Relaxed surfaces of Co7Zn2 (C2/m)

Miller indices refer to the conventional cell with roughly a = 4.3 Å, b = 7.5 Å, c = 6.2 Å, beta = 90.3°. A slab's termination, or an adsorbate's site, needn't be the most stable one. Unless it was free, the lattice is the bulk crystal's, which may come from another functional.

A (001) slab (14 Co and 4 Zn atoms, net moment 25.1 μB), relaxed in r2SCAN:
18
Lattice="4.3739 0 0 -2.1869 3.7679 0 0 0 24.2879" pbc="T T F"
Zn 2.918 0 6.82
Co 0.733 1.251 7.142
Co -1.454 2.517 7.142
Co 4.331 0 9.058
Co 2.188 1.274 9.056
Co 0.001 2.494 9.056
Zn 1.444 0 11.103
Co -0.722 1.269 11.094
Co 1.465 2.499 11.094
Zn 2.905 0 13.185
Co 0.697 1.269 13.194
Co 2.884 2.499 13.194
Co 0.018 0 15.23
Co 2.161 1.274 15.232
Co -0.026 2.494 15.232
Co 3.616 1.251 17.145
Co 1.429 2.517 17.145
Zn 1.431 0 17.468

A (001) slab with O added as an adsorbate (42 Co, 1 O and 12 Zn atoms, net moment 75.2 μB), relaxed in r2SCAN with the first 27 atoms held:
55
Lattice="0 7.5359 0 -6.5608 3.7679 0 0 0 24.2879" pbc="T T F"
Zn -3.643 3.768 5.57
Zn -5.83 7.536 5.57
Zn -1.456 7.536 5.57
Co -1.454 2.517 5.892
Co -5.828 5.019 5.892
Co -1.454 5.019 5.892
Co -3.641 6.285 5.892
Co -3.641 8.787 5.892
Co -5.828 10.053 5.892
Co -2.186 1.274 7.806
Co -2.23 3.768 7.808
Co -4.372 5.042 7.806
Co -6.559 6.262 7.806
Co -2.186 6.262 7.806
Co -4.417 7.536 7.808
Co -0.043 7.536 7.808
Co -6.559 8.81 7.806
Co -4.372 10.03 7.806
Co -0.722 1.269 9.844
Co -2.909 2.499 9.844
Co -2.909 5.037 9.844
Co -5.096 6.267 9.844
Co -0.722 6.267 9.844
Co -5.096 8.805 9.844
Zn -5.117 3.768 9.853
Zn -0.743 3.768 9.853
Zn -2.93 7.536 9.853
Co -1.489 2.502 11.947
Zn -3.651 3.768 11.945
Co -5.858 5.037 11.942
Co -1.489 5.034 11.947
Co -3.676 6.265 11.938
Zn -5.844 7.536 11.916
Co -3.676 8.807 11.938
Co -5.858 10.035 11.942
Zn -1.467 7.536 11.952
Co -0.02 2.49 13.95
Co -0.02 5.046 13.95
Co -4.335 7.536 13.936
Co -2.217 1.283 13.988
Co -6.507 3.768 13.994
Co -2.19 3.768 14.019
Co -4.382 5.034 14
Co -2.217 6.253 13.988
Co -4.382 10.037 14
Co -0.753 1.256 15.89
Co -5.132 6.314 15.859
Co -0.753 6.28 15.89
Co -5.132 8.758 15.859
Co -2.924 2.46 16.009
Co -2.924 5.075 16.009
Zn -0.703 3.768 16.162
Zn -2.928 7.536 16.21
Zn -5.221 3.768 16.369
O -3.437 3.768 17.201

A (001) slab with O added as an adsorbate (42 Co, 1 O and 12 Zn atoms, net moment 74.9 μB), relaxed in r2SCAN with the first 27 atoms held:
55
Lattice="0 7.5359 0 -6.5608 3.7679 0 0 0 24.2879" pbc="T T F"
Zn -3.643 3.768 5.57
Zn -5.83 7.536 5.57
Zn -1.456 7.536 5.57
Co -1.454 2.517 5.892
Co -5.828 5.019 5.892
Co -1.454 5.019 5.892
Co -3.641 6.285 5.892
Co -3.641 8.787 5.892
Co -5.828 10.053 5.892
Co -2.186 1.274 7.806
Co -2.23 3.768 7.808
Co -4.372 5.042 7.806
Co -6.559 6.262 7.806
Co -2.186 6.262 7.806
Co -4.417 7.536 7.808
Co -0.043 7.536 7.808
Co -6.559 8.81 7.806
Co -4.372 10.03 7.806
Co -0.722 1.269 9.844
Co -2.909 2.499 9.844
Co -2.909 5.037 9.844
Co -5.096 6.267 9.844
Co -0.722 6.267 9.844
Co -5.096 8.805 9.844
Zn -5.117 3.768 9.853
Zn -0.743 3.768 9.853
Zn -2.93 7.536 9.853
Co -1.492 2.494 11.934
Zn -3.667 3.768 11.936
Co -5.869 5.037 11.939
Co -1.492 5.042 11.934
Zn -5.843 7.536 11.937
Zn -1.48 7.536 11.934
Co -5.869 10.035 11.939
Co -3.681 6.264 11.954
Co -3.681 8.808 11.954
Co -2.163 3.768 13.942
Co -0.022 2.498 13.982
Co -6.528 3.768 13.956
Co -0.022 5.038 13.982
Co -4.416 5.054 13.991
Co -2.226 6.284 13.998
Co -4.365 7.536 13.995
Co -2.226 8.788 13.998
Co -4.416 10.018 13.991
Co -0.738 1.25 15.88
Co -2.909 2.545 15.873
Co -2.909 4.991 15.873
Co -0.738 6.286 15.88
Co -5.154 6.251 15.971
Co -5.154 8.821 15.971
Zn -5.108 3.768 16.198
Zn -0.78 3.768 16.185
Zn -2.811 7.536 16.363
O -4.552 7.536 17.176
